Relaxed point defects in CdMgPtO4 (P1)

Each is one defect in a periodic cell, named by the atoms that it adds and removes. Nearby atoms may have rearranged, and its site needn't be the most stable one. Unless it was free, the lattice is the bulk crystal's, which may come from another functional.

Mg in place of one O atom (Cd16Mg17O63Pt16, charge +2), loosely relaxed in r2SCAN:
112
Lattice="-6.1953 -6.0535 -8.7494 0.0071 -12.395 0.0032 -6.4021 6.0606 8.7605" pbc="T T T"
O -6.493 -16.872 -6.667
O -6.543 -10.721 -6.657
O -6.633 -7.611 -6.488
Mg -7.846 -15.31 -6.442
O -6.564 -13.803 -6.376
Mg -7.854 -12.29 -6.433
Cd -4.654 -10.833 -5.55
Cd -4.646 -4.557 -5.544
O -7.969 -8.966 -4.492
Mg -6.364 -7.629 -4.462
O -8.007 -6.313 -4.489
O -7.929 -15.161 -4.403
Mg -6.333 -13.821 -4.352
O -7.955 -12.502 -4.36
Pt -3.142 -13.842 -4.296
O -4.698 -6.342 -4.334
Pt -9.449 -13.837 -4.193
O -4.698 -12.524 -4.219
O -4.69 -8.999 -4.242
O -4.676 -15.195 -4.134
Cd -7.999 -4.548 -3.26
Cd -7.994 -10.677 -3.243
O -6.102 -7.696 -2.378
O -3.388 -7.705 -2.374
O -6.05 -13.936 -2.25
O -9.701 -7.687 -2.318
Mg -4.782 -6.179 -2.332
O -3.423 -13.938 -2.241
Mg -4.773 -12.344 -2.236
Pt -4.763 -9.195 -2.239
O -6.119 -4.598 -2.055
Pt -4.767 -3.097 -2.119
O -9.7 -1.522 -2.134
Mg -11.082 -12.35 -1.996
O -6.139 -10.686 -2.045
O -3.414 -10.713 -2.033
O -3.442 -4.638 -2.042
Pt -11.078 -3.021 -2.005
O -9.737 -10.751 -1.93
O -9.741 -4.576 -1.936
Cd -7.847 -7.726 -1.163
Cd -1.56 -7.718 -1.16
Cd -7.804 -1.56 -1.076
Cd -1.621 -1.558 -1.055
O -4.771 -12.011 -0.205
O -4.779 -9.418 -0.172
O -4.785 -5.974 -0.194
O -11.065 -9.446 -0.063
O -11.073 -12.047 0.039
Pt -6.353 -10.74 -0.008
Pt -3.196 -10.741 -0.017
O -11.086 -5.91 -0.02
Pt -6.242 -4.619 -0.036
Pt -3.335 -4.619 -0.039
O -11.087 -3.348 0.018
O -7.901 -12.051 0.128
O -1.652 -12.037 0.116
Pt -9.481 -10.77 0.096
Pt -0.064 -10.763 0.086
Pt -9.471 -4.646 0.092
Pt -0.108 -4.648 0.094
O -1.714 -3.371 0.148
O -7.92 -9.468 0.188
O -1.639 -9.467 0.175
O -7.907 -5.917 0.158
O -1.692 -5.909 0.165
O -7.875 -3.368 0.151
Cd -4.855 -7.655 1.317
Cd -11.141 -7.627 1.427
Cd -11.16 -1.448 1.411
Cd -4.868 -0.298 1.831
Mg -4.864 -3.007 1.902
O -6.442 -10.89 2.028
O -3.067 -10.878 2.003
O -6.323 -4.547 2.012
O -3.246 -4.492 1.992
O -9.22 -10.816 2.081
O -9.214 -4.674 2.079
Mg -7.901 -3.111 2.241
Mg -1.677 -3.1 2.232
Mg -1.638 0.005 2.24
Mg -7.887 -9.255 2.332
Mg -7.887 -6.232 2.32
O -6.388 -1.729 2.274
O -3.268 -1.695 2.345
O -9.246 -1.56 2.331
Mg -7.926 -0.015 2.25
O -9.291 -7.746 2.461
O -6.571 -7.737 2.464
O -3.091 -7.724 2.53
Cd -4.711 -5.095 3.45
Cd -4.687 1.765 3.454
O -7.973 -2.899 4.258
Pt -9.524 -1.588 4.342
O -7.986 -0.273 4.269
O -7.994 -9.104 4.374
O -8.029 -6.446 4.39
Mg -6.427 -1.592 4.388
Pt -3.305 -1.603 4.389
Mg -6.475 -7.76 4.524
O -4.829 -0.217 4.469
O -4.816 -3.009 4.576
O -4.845 -9.058 4.784
O -4.836 -6.548 4.809
Cd -8.024 -4.619 5.492
Cd -8.031 1.499 5.486
O -6.171 -1.629 6.457
Pt -4.864 -3.162 6.613
Mg -4.889 -0.071 6.561
O -6.193 4.553 6.662
O -6.22 -4.658 6.803
O -6.239 1.509 6.814

Mg in place of one O atom (Cd16Mg17O63Pt16, charge +4), loosely relaxed in r2SCAN:
112
Lattice="-6.1953 -6.0535 -8.7494 0.0071 -12.395 0.0032 -6.4021 6.0606 8.7605" pbc="T T T"
Pt -6.229 -16.778 -8.688
O -6.447 -16.818 -6.696
O -6.51 -10.65 -6.693
Mg -7.768 -5.976 -6.469
Mg -7.791 -15.265 -6.424
O -6.504 -13.729 -6.367
Mg -7.818 -12.214 -6.42
O -6.605 -7.578 -6.434
Cd -4.728 -10.765 -5.48
Cd -4.709 -4.595 -5.489
O -7.883 -15.055 -4.383
Mg -6.283 -13.767 -4.362
O -7.916 -12.44 -4.356
O -8.044 -8.859 -4.439
Mg -6.378 -7.582 -4.403
O -7.965 -6.236 -4.421
Pt -3.176 -7.595 -4.335
O -4.603 -15.168 -4.175
Pt -9.43 -13.763 -4.25
O -4.542 -12.532 -4.213
O -4.715 -8.976 -4.152
O -4.747 -6.309 -4.228
Cd -8.052 -4.442 -3.28
Cd -7.953 -10.622 -3.231
O -6.012 -13.856 -2.284
O -3.345 -13.949 -2.297
O -6.126 -7.717 -2.298
O -3.452 -7.677 -2.288
O -9.744 -7.583 -2.283
O -9.686 -13.827 -2.199
Mg -4.71 -12.329 -2.167
Pt -4.78 -9.203 -2.158
Mg -4.88 -6.148 -2.239
Pt -4.775 -3.031 -2.198
Mg -11.02 -12.226 -2.106
Pt -11.066 -2.93 -2.056
O -3.419 -10.729 -1.996
O -3.536 -4.636 -1.975
O -6.189 -4.516 -2.031
O -6.124 -10.74 -1.935
O -9.709 -10.646 -1.947
O -9.772 -4.499 -1.939
Cd -7.902 -7.713 -1.16
Cd -1.576 -7.717 -1.175
Cd -7.798 -1.506 -1.134
Cd -1.586 -1.506 -0.992
O -4.832 -3.403 -0.186
O -11.047 -9.402 -0.062
O -4.77 -9.44 -0.087
O -4.866 -5.964 -0.108
O -4.743 -12.069 -0.001
O -11.049 -12.008 -0.031
Pt -3.154 -10.744 0.034
O -11.113 -5.841 -0.028
Pt -3.252 -4.675 0.042
Pt -6.431 -4.649 0.019
O -11.123 -3.244 -0.034
O -1.604 -12.008 0.128
Pt -6.333 -10.763 0.091
Pt -9.482 -10.741 0.075
Pt -9.547 -4.555 0.084
Pt -0.113 -4.585 0.067
O -7.907 -12.034 0.166
O -7.885 -9.441 0.227
O -1.615 -9.443 0.159
O -8.009 -5.895 0.185
O -1.664 -5.905 0.157
O -1.734 -3.351 0.153
O -7.935 -3.297 0.172
Cd -4.596 -7.647 1.194
Cd -11.094 -7.592 1.415
Cd -4.919 -2.069 1.409
Cd -11.177 -1.372 1.383
O -2.949 -10.738 2.023
O -6.563 -4.677 2.04
O -3.055 -4.602 2.033
O -9.323 -10.865 2.068
O -9.365 -4.504 2.076
O -6.491 -10.698 2.19
Mg -8.087 -9.391 2.298
Mg -8.108 -5.968 2.339
Mg -7.96 -2.994 2.295
Mg -1.687 -3.034 2.27
Mg -8 0 2.276
O -9.13 -7.703 2.409
O -9.335 -1.501 2.422
O -6.595 -1.42 2.394
O -3.122 -1.426 2.411
Cd -4.622 0.398 2.386
O -3.03 -7.677 2.511
Cd -4.766 -4.687 3.343
Mg -5.924 1.837 4.162
O -7.701 -9.122 4.265
O -7.909 -6.428 4.295
O -8.015 -2.84 4.319
O -8.062 -0.153 4.346
Pt -9.425 -7.777 4.429
Mg -6.488 -1.495 4.443
Pt -3.316 -1.457 4.437
O -4.955 0.023 4.545
O -4.818 -6.407 4.605
O -4.854 -2.831 4.616
O -4.825 -9.047 4.68
Mg -6.397 -7.621 4.74
Cd -8.038 -4.592 5.51
Cd -8.258 1.583 5.595
O -6.183 -1.549 6.49
Pt -4.873 -3.072 6.622
Mg -4.916 0.005 6.609
O -6.153 -7.72 6.69
O -6.274 1.621 6.726
O -6.205 -4.6 6.774

Mg in place of one O atom (Cd16Mg17O63Pt16, charge -2), loosely relaxed in r2SCAN:
112
Lattice="-6.1953 -6.0535 -8.7494 0.0071 -12.395 0.0032 -6.4021 6.0606 8.7605" pbc="T T T"
Pt -6.203 -10.654 -8.613
O -6.542 -16.818 -6.633
O -6.386 -10.631 -6.612
Mg -7.773 -15.202 -6.396
Mg -7.682 -12.201 -6.364
Mg -7.791 -9.074 -6.375
Mg -7.871 -6.007 -6.385
O -6.309 -13.727 -6.335
O -6.531 -7.527 -6.304
Cd -4.575 -10.717 -5.437
Cd -4.87 -4.621 -5.332
O -7.822 -15.043 -4.356
Pt -9.391 -13.757 -4.26
Mg -6.211 -13.729 -4.304
O -7.869 -12.422 -4.275
O -7.967 -8.919 -4.336
Mg -6.363 -7.604 -4.266
O -7.959 -6.262 -4.323
O -4.542 -12.464 -4.168
Pt -3.189 -7.643 -4.225
O -4.619 -15.171 -4.071
O -4.734 -8.993 -4.066
O -4.748 -6.323 -4.066
Cd -7.942 -4.428 -3.212
Cd -7.962 -10.626 -3.034
O -9.729 -13.873 -2.243
O -5.966 -13.844 -2.239
O -9.795 -7.669 -2.242
O -3.442 -7.619 -2.171
Mg -4.566 -12.345 -2.144
O -5.956 -10.833 -2.093
O -6.155 -7.709 -2.114
Mg -4.817 -6.124 -2.064
Pt -4.678 -2.972 -2.073
O -9.906 -10.799 -1.997
Pt -4.745 -9.18 -2.032
O -9.735 -4.511 -1.967
O -6.089 -4.48 -1.983
O -3.333 -10.656 -1.893
O -3.384 -4.547 -1.892
O -3.348 -1.506 -1.943
Cd -1.592 -7.689 -1.061
Cd -7.76 -1.387 -1.138
Cd -8.044 -7.775 -0.998
Cd -1.506 -1.487 -0.923
O -7.994 -10.016 -0.36
Pt -6.41 -11.208 -0.168
O -11.145 -9.401 -0.079
O -11.389 -12.115 -0.047
O -4.617 -12.109 -0.03
Pt -9.724 -10.985 0.019
O -4.564 -9.148 -0.003
O -11.011 -5.892 0.002
O -7.867 -5.759 0.015
O -4.731 -5.813 0.014
Pt -9.465 -4.552 0.05
O -11.071 -3.252 -0.036
O -4.708 -3.229 -0.009
Pt -0.171 -10.708 0.112
Pt -3.144 -4.566 0.14
Pt -6.31 -4.512 0.06
Pt -3.215 -10.673 0.162
O -1.589 -5.869 0.236
O -7.904 -3.244 0.154
O -1.687 -12.023 0.252
O -1.666 -9.358 0.297
O -1.55 -3.304 0.275
O -8.841 -0.312 0.317
Mg -6.468 -9.007 0.901
O -8.362 -8.005 1.312
Cd -11.126 -1.385 1.387
Cd -4.864 -1.391 1.379
Cd -10.739 -7.643 1.618
Cd -4.852 -7.262 1.794
O -6.784 -10.816 1.907
O -9.236 -4.71 2.033
O -9.603 1.357 2.041
Mg -7.855 -6.196 2.099
O -6.517 -4.621 2.066
O -2.931 -4.596 2.135
O -3.044 -10.735 2.163
Mg -8.113 -0.141 2.223
Mg -7.926 -3.091 2.326
O -6.678 -1.528 2.381
Mg -8.416 -9.606 2.455
O -2.873 -7.601 2.506
O -3.037 -1.5 2.478
O -9.404 -1.703 2.571
Cd -4.939 1.508 3.186
Cd -4.72 -4.626 3.326
O -7.918 -6.493 4.074
O -7.905 -9.124 4.23
Pt -9.498 -7.787 4.283
O -8.107 -0.202 4.347
O -8.029 -2.891 4.394
Mg -6.49 -1.49 4.402
Mg -6.403 -7.786 4.482
Pt -3.301 -1.521 4.472
O -4.774 -9.105 4.622
O -4.82 -6.426 4.558
O -4.878 -2.865 4.621
O -4.856 -0.172 4.565
Cd -8.108 -4.77 5.397
Cd -8.057 1.577 5.559
O -6.231 -7.838 6.503
O -6.233 -1.557 6.506
Mg -4.983 -6.279 6.589
Pt -4.969 -3.122 6.633
Mg -4.91 -0.032 6.601
Pt -4.874 3.064 6.634
O -6.354 -4.621 6.802
O -6.237 1.534 6.831

Mg in place of one O atom (Cd16Mg17O63Pt16, charge -4), loosely relaxed in r2SCAN:
112
Lattice="-6.1953 -6.0535 -8.7494 0.0071 -12.395 0.0032 -6.4021 6.0606 8.7605" pbc="T T T"
Pt -6.228 -10.743 -8.652
O -6.544 -16.939 -6.68
O -6.434 -10.72 -6.647
Mg -7.828 -12.287 -6.486
Mg -7.808 -15.322 -6.416
Mg -7.787 -9.17 -6.435
O -6.542 -7.604 -6.371
O -6.574 -13.805 -6.333
Cd -4.641 -10.717 -5.467
Cd -4.732 -4.52 -5.462
O -4.706 -15.037 -4.506
O -7.918 -15.157 -4.383
Pt -3.144 -13.819 -4.359
O -7.98 -12.489 -4.391
O -7.88 -8.976 -4.398
Mg -6.326 -7.576 -4.351
O -7.994 -6.323 -4.439
Pt -9.469 -13.854 -4.251
Mg -6.291 -13.793 -4.346
Pt -3.133 -7.621 -4.322
O -4.636 -12.423 -4.186
O -4.678 -6.269 -4.196
O -4.727 -8.93 -4.13
Cd -7.92 -10.733 -3.157
Cd -7.963 -4.534 -3.2
O -6.111 -13.687 -2.289
O -3.376 -13.743 -2.308
O -9.699 -7.779 -2.324
O -3.363 -7.511 -2.289
Mg -4.75 -12.216 -2.159
O -6.045 -7.546 -2.218
Mg -4.766 -5.908 -2.19
O -9.731 -1.571 -2.229
Pt -4.689 -9.04 -2.095
O -9.778 -10.869 -1.961
O -6.039 -10.564 -1.975
O -3.359 -10.599 -1.977
O -9.76 -4.652 -1.952
Pt -4.786 -2.794 -1.964
O -6.156 -4.336 -1.946
O -3.417 -4.327 -1.912
Cd -7.843 -7.874 -1.101
Cd -1.542 -7.735 -1.124
Cd -7.797 -1.599 -1.093
Cd -1.632 -1.614 -1.092
O -11.244 -12.198 -0.062
O -11.124 -9.483 -0.095
O -4.276 -9.005 -0.11
O -11.117 -6.025 -0.082
O -4.753 -5.65 -0.149
O -11.064 -3.292 -0.073
O -4.711 -11.972 -0.041
Pt -6.404 -10.843 0.011
Pt -3.157 -10.684 0.041
Pt -9.626 -10.971 0.089
Pt -0.109 -10.839 0.071
O -8.065 -9.698 0.143
Pt -9.547 -4.747 0.091
Pt -6.368 -4.479 0.074
Pt -3.211 -4.393 0.112
O -1.696 -12.129 0.155
O -1.559 -9.461 0.218
O -8.331 -6.303 0.244
O -1.357 -6.137 0.238
O -8.063 -3.391 0.2
O -1.508 -3.31 0.249
O -8.627 -0.245 0.305
Cd -4.856 -7.206 1.199
Mg -4.835 -2.605 1.168
Cd -11.171 -7.683 1.418
Cd -11.109 -1.498 1.351
O -6.656 1.373 2.039
O -9.374 -10.946 2.072
O -3.098 -10.828 2.06
O -6.55 -4.762 2.105
O -9.288 -4.727 2.083
O -2.985 -4.634 2.127
Mg -7.942 -6.298 2.235
O -6.346 -1.759 2.211
Mg -8.05 -0.126 2.208
Mg -8.032 -9.395 2.258
Mg -7.908 -3.18 2.264
O -3.22 -1.641 2.32
Mg -1.667 -0.067 2.262
Cd -4.886 -0.034 2.291
O -6.488 -7.985 2.37
O -9.288 -7.807 2.412
Cd -4.927 -9.651 2.517
O -3.15 -7.813 2.477
O -9.307 -1.691 2.472
Cd -4.746 -4.869 3.32
O -8.034 -9.146 4.293
O -7.937 -6.469 4.322
O -7.998 -2.905 4.301
O -7.974 -0.276 4.28
Mg -6.415 -1.642 4.363
Pt -3.283 -1.65 4.401
Mg -6.467 -7.82 4.456
O -4.817 -0.314 4.493
O -4.858 -6.524 4.627
O -4.804 -3.036 4.59
O -4.816 3.218 4.651
Cd -8.051 -4.69 5.45
Cd -8.11 1.509 5.523
O -6.173 -1.706 6.422
Mg -4.898 -0.137 6.529
O -6.223 4.474 6.519
Mg -4.925 -6.365 6.624
Pt -4.877 -3.23 6.602
Pt -4.885 2.965 6.646
O -6.258 -4.721 6.778
O -6.249 1.44 6.791

Mg in place of one O atom (Cd16Mg17O63Pt16, charge +1, atomic moments summing to 1 μB), loosely relaxed in r2SCAN:
112
Lattice="-6.1953 -6.0535 -8.7494 0.0071 -12.395 0.0032 -6.4021 6.0606 8.7605" pbc="T T T"
O -6.488 -16.884 -6.67
O -6.531 -10.723 -6.647
Mg -7.84 -12.304 -6.457
O -6.622 -7.607 -6.465
Mg -7.84 -15.318 -6.441
O -6.549 -13.824 -6.355
Cd -4.661 -10.823 -5.534
Cd -4.644 -4.551 -5.532
O -7.96 -8.958 -4.482
O -8.014 -6.305 -4.483
O -7.936 -15.171 -4.402
O -7.952 -12.505 -4.372
Mg -6.361 -7.613 -4.443
Pt -3.124 -7.637 -4.405
Mg -6.33 -13.826 -4.346
Pt -3.136 -13.84 -4.297
O -4.695 -6.324 -4.303
Pt -9.449 -13.836 -4.204
O -4.691 -12.518 -4.214
O -4.692 -8.984 -4.23
O -4.68 -15.181 -4.146
Cd -7.993 -10.683 -3.255
Cd -7.995 -4.548 -3.233
O -6.098 -7.686 -2.362
O -3.387 -7.696 -2.362
O -6.06 -13.909 -2.251
O -9.704 -7.699 -2.328
Mg -4.779 -6.149 -2.288
O -3.412 -13.911 -2.244
Mg -4.772 -12.336 -2.234
Pt -4.762 -9.186 -2.228
Pt -4.763 -3.068 -2.115
O -9.698 -1.523 -2.145
Mg -11.077 -12.353 -2.01
O -6.138 -10.679 -2.043
O -3.412 -10.707 -2.03
O -6.121 -4.562 -2.05
O -3.434 -4.597 -2.039
Pt -11.078 -3.021 -2.015
O -9.73 -10.761 -1.932
O -9.755 -4.587 -1.933
Cd -7.851 -7.71 -1.151
Cd -1.549 -7.705 -1.146
Cd -7.805 -1.583 -1.07
Cd -1.614 -1.571 -1.061
O -4.766 -12.013 -0.202
O -4.776 -9.416 -0.161
O -4.782 -5.919 -0.19
O -11.064 -9.458 -0.066
O -11.069 -12.059 0.03
Pt -6.349 -10.744 -0.007
Pt -3.194 -10.744 -0.015
O -11.099 -5.934 -0.025
Pt -6.275 -4.574 -0.034
Pt -3.314 -4.554 -0.036
O -11.09 -3.315 0.004
O -7.897 -12.059 0.128
O -1.652 -12.045 0.114
Pt -9.478 -10.779 0.093
Pt -0.062 -10.776 0.082
Pt -9.503 -4.668 0.102
Pt -0.093 -4.657 0.101
O -7.919 -9.48 0.185
O -1.632 -9.477 0.174
O -8.045 -6.019 0.2
O -1.591 -5.983 0.197
O -7.936 -3.374 0.161
O -1.664 -3.36 0.162
Cd -4.854 -7.587 1.287
Cd -11.14 -7.632 1.424
Cd -11.162 -1.463 1.399
Mg -4.865 -3.025 1.82
Cd -4.873 -0.307 1.831
O -6.441 -10.898 2.029
O -3.061 -10.885 2.003
O -6.359 -4.547 2.019
O -3.227 -4.484 2.002
O -9.221 -10.823 2.079
O -9.239 -4.674 2.089
Mg -7.916 -3.118 2.24
Mg -1.666 -3.101 2.238
Mg -1.639 -0.003 2.243
Mg -7.884 -9.257 2.327
Mg -7.9 -6.242 2.293
O -6.393 -1.738 2.26
O -3.261 -1.689 2.338
O -9.254 -1.554 2.344
Mg -7.928 -0.02 2.252
O -9.295 -7.76 2.464
O -6.561 -7.745 2.454
O -3.091 -7.733 2.52
Cd -4.731 -5.094 3.412
Cd -4.679 1.761 3.448
O -7.984 -2.896 4.259
O -7.98 -0.269 4.272
O -7.989 -9.105 4.368
O -8.021 -6.443 4.378
Mg -6.426 -1.603 4.38
Pt -3.306 -1.607 4.385
Mg -6.468 -7.757 4.507
O -4.834 -0.224 4.461
O -4.813 -3.016 4.574
O -4.843 -9.06 4.769
O -4.828 -6.538 4.792
Cd -8.024 -4.622 5.486
Cd -8.031 1.503 5.496
O -6.171 -1.647 6.441
Pt -4.863 -3.172 6.605
Mg -4.895 -0.084 6.562
O -6.191 4.556 6.644
O -6.22 -4.67 6.798
O -6.236 1.505 6.815

Mg in place of one O atom (Cd16Mg17O63Pt16, charge -1, atomic moments summing to 0.9 μB), loosely relaxed in r2SCAN:
112
Lattice="-6.1953 -6.0535 -8.7494 0.0071 -12.395 0.0032 -6.4021 6.0606 8.7605" pbc="T T T"
O -6.546 -16.886 -6.614
O -6.518 -10.654 -6.636
Mg -7.861 -12.22 -6.456
Mg -7.846 -15.282 -6.424
O -6.594 -13.743 -6.378
Mg -7.863 -9.075 -6.406
Mg -7.88 -6.061 -6.401
O -6.574 -7.567 -6.326
Cd -4.688 -10.656 -5.473
Cd -4.716 -4.551 -5.466
Pt -3.274 -13.797 -4.589
O -8.003 -15.109 -4.394
O -8.101 -12.455 -4.421
O -7.948 -8.953 -4.355
Mg -6.418 -13.728 -4.349
Mg -6.359 -7.575 -4.317
Pt -3.175 -7.625 -4.304
O -8.005 -6.273 -4.321
O -4.811 -15.106 -4.207
O -4.763 -12.428 -4.247
Pt -9.487 -7.64 -4.182
O -4.711 -6.276 -4.2
O -4.766 -8.94 -4.109
Cd -8.015 -4.458 -3.163
Cd -7.966 -10.711 -3.118
O -9.793 -13.921 -2.295
O -6.1 -13.774 -2.281
O -3.4 -13.771 -2.264
O -3.402 -7.548 -2.278
Mg -4.742 -12.23 -2.212
O -6.078 -7.594 -2.21
Mg -4.786 -6.006 -2.22
Pt -4.749 -2.869 -2.187
Pt -4.714 -9.077 -2.081
O -9.739 -7.755 -2.13
O -6.072 -10.622 -1.972
O -3.363 -10.635 -1.976
O -6.128 -4.383 -2.039
O -3.393 -4.398 -2.023
O -9.826 -10.829 -1.928
O -9.821 -4.606 -1.924
Cd -7.888 -1.572 -1.143
Cd -1.623 -1.494 -1.108
Cd -7.827 -7.885 -1.037
Cd -1.668 -7.724 -1.01
O -4.73 -5.707 -0.2
O -4.587 -3.022 -0.168
O -4.697 -11.988 -0.114
O -4.251 -8.985 -0.107
O -11.122 -3.281 -0.07
O -11.247 -12.178 -0.05
Pt -6.362 -10.862 0.032
Pt -3.164 -10.687 0.043
O -11.131 -9.476 0.027
Pt -6.392 -4.541 -0.01
Pt -3.179 -4.46 0.004
Pt -9.624 -10.959 0.115
Pt -0.118 -10.82 0.133
O -11.17 -5.964 0.079
Pt -9.579 -4.678 0.109
Pt -0.102 -4.602 0.117
O -1.701 -12.115 0.23
O -8.043 -9.705 0.183
O -8.181 -6.1 0.208
O -1.694 -5.849 0.183
O -8.043 -3.379 0.171
O -1.587 -3.233 0.223
O -1.584 -9.46 0.264
O -8.53 -0.172 0.303
Cd -4.883 -1.326 1.277
Cd -11.163 -1.449 1.397
Mg -4.999 -9.227 1.704
Cd -10.98 -7.605 1.723
Cd -4.914 -6.568 1.732
O -6.492 -4.741 2.041
O -3.073 -4.622 2.024
O -9.332 -10.91 2.101
O -6.422 -10.866 2.098
O -3.156 -10.67 2.07
O -9.307 -4.723 2.089
Mg -7.898 -9.495 2.241
O -6.542 -7.947 2.203
Mg -7.891 -6.192 2.218
Mg -7.978 -0.137 2.247
Mg -7.935 -3.119 2.294
O -3.303 -7.851 2.407
O -6.603 -1.617 2.422
O -9.366 -1.664 2.484
O -3.12 -1.497 2.549
Cd -4.734 -4.476 3.418
Cd -4.717 1.157 3.454
O -8.125 -9.095 4.151
O -8.067 -6.472 4.158
O -8.046 -2.922 4.35
O -8.043 -0.247 4.337
Mg -6.542 -7.817 4.363
Pt -3.378 -7.785 4.429
O -4.944 -6.446 4.455
Mg -6.508 -1.586 4.474
O -4.889 -9.21 4.577
O -4.869 -2.895 4.761
O -4.88 -0.351 4.784
Cd -8.065 -4.741 5.44
Cd -8.06 1.592 5.433
O -6.263 -7.879 6.425
Mg -4.977 -6.309 6.562
O -6.262 -1.676 6.615
Pt -4.943 2.997 6.612
Pt -4.934 -3.182 6.743
O -6.306 -4.698 6.835
Mg -4.955 -0.154 6.758
O -6.294 1.482 6.816

Mg in place of one O atom (Cd16Mg17O63Pt16, charge -3, atomic moments summing to 1 μB), loosely relaxed in r2SCAN:
112
Lattice="-6.1953 -6.0535 -8.7494 0.0071 -12.395 0.0032 -6.4021 6.0606 8.7605" pbc="T T T"
Pt -6.244 -10.726 -8.663
O -6.539 -16.912 -6.662
O -6.453 -10.712 -6.656
Mg -7.829 -12.267 -6.479
Mg -7.804 -15.295 -6.416
Mg -7.793 -9.154 -6.449
O -6.556 -7.597 -6.382
O -6.536 -13.79 -6.314
Cd -4.643 -10.739 -5.48
Cd -4.737 -4.513 -5.455
O -7.902 -15.133 -4.382
O -7.983 -12.465 -4.387
O -7.896 -8.991 -4.412
Mg -6.332 -7.598 -4.362
O -8.003 -6.336 -4.436
O -4.696 -15.071 -4.307
Mg -6.305 -13.757 -4.329
Pt -3.132 -13.812 -4.34
Pt -3.139 -7.641 -4.33
Pt -9.463 -13.846 -4.248
O -4.637 -12.433 -4.168
O -4.686 -6.288 -4.222
O -4.732 -8.956 -4.141
Cd -7.996 -4.531 -3.238
Cd -7.921 -10.714 -3.132
O -3.362 -13.78 -2.288
O -6.075 -13.748 -2.263
O -9.707 -7.784 -2.315
O -3.366 -7.539 -2.3
O -6.054 -7.582 -2.236
Mg -4.769 -5.972 -2.225
O -9.722 -1.573 -2.23
Mg -4.739 -12.236 -2.136
Pt -4.689 -9.067 -2.104
Pt -4.757 -2.893 -2.076
O -6.037 -10.591 -1.966
O -3.355 -10.62 -1.967
O -9.762 -4.646 -1.96
O -6.148 -4.384 -2.007
O -3.397 -4.396 -1.987
O -9.783 -10.863 -1.947
Cd -7.846 -7.88 -1.103
Cd -1.554 -7.722 -1.115
Cd -7.794 -1.575 -1.086
Cd -1.596 -1.569 -1.075
O -4.75 -5.652 -0.197
O -11.126 -9.474 -0.088
O -4.28 -9.005 -0.116
O -11.127 -6.003 -0.092
O -11.071 -3.296 -0.078
O -11.252 -12.184 -0.045
O -4.704 -11.969 -0.026
Pt -6.402 -10.846 0.022
Pt -6.347 -4.459 0.02
Pt -3.227 -4.372 0.033
Pt -9.628 -10.963 0.102
Pt -0.112 -10.819 0.085
Pt -3.154 -10.675 0.053
Pt -9.541 -4.739 0.08
O -1.69 -12.113 0.179
O -8.063 -9.696 0.151
O -1.561 -9.442 0.229
O -8.299 -6.278 0.229
O -1.43 -6.082 0.231
O -8.049 -3.389 0.183
O -1.525 -3.295 0.226
O -8.634 -0.234 0.311
Cd -4.836 -7.194 1.183
Cd -11.159 -7.651 1.379
Mg -4.821 -2.712 1.403
Cd -11.116 -1.494 1.355
O -9.381 -10.935 2.089
O -3.098 -10.806 2.073
O -9.283 -4.735 2.073
O -6.504 -4.716 2.057
O -3.052 -4.568 2.059
O -6.661 1.382 2.052
Mg -7.924 -6.3 2.219
O -6.365 -1.747 2.238
Mg -8.033 -0.143 2.209
Mg -8.03 -9.391 2.256
Mg -7.921 -3.183 2.256
O -3.239 -1.65 2.339
Cd -4.885 -0.026 2.29
Mg -1.666 -0.05 2.276
O -6.486 -7.951 2.358
O -9.303 -7.81 2.428
Cd -4.937 -9.637 2.507
O -3.133 -7.774 2.476
O -9.314 -1.702 2.462
Cd -4.739 -4.901 3.356
O -8.021 -9.131 4.293
O -7.949 -6.464 4.3
O -8.004 -2.924 4.294
O -7.981 -0.298 4.273
Pt -3.292 -1.659 4.412
Mg -6.427 -1.647 4.371
Mg -6.462 -7.815 4.456
O -4.824 -0.322 4.496
O -4.797 -9.172 4.648
O -4.858 -6.53 4.646
O -4.813 -3.046 4.595
Cd -8.05 -4.691 5.462
Cd -8.06 1.495 5.472
O -6.184 -1.706 6.434
Mg -4.903 -0.133 6.523
O -6.214 4.483 6.516
Mg -4.918 -6.365 6.645
Pt -4.888 -3.229 6.611
Pt -4.882 2.969 6.64
O -6.264 -4.724 6.794
O -6.25 1.451 6.786
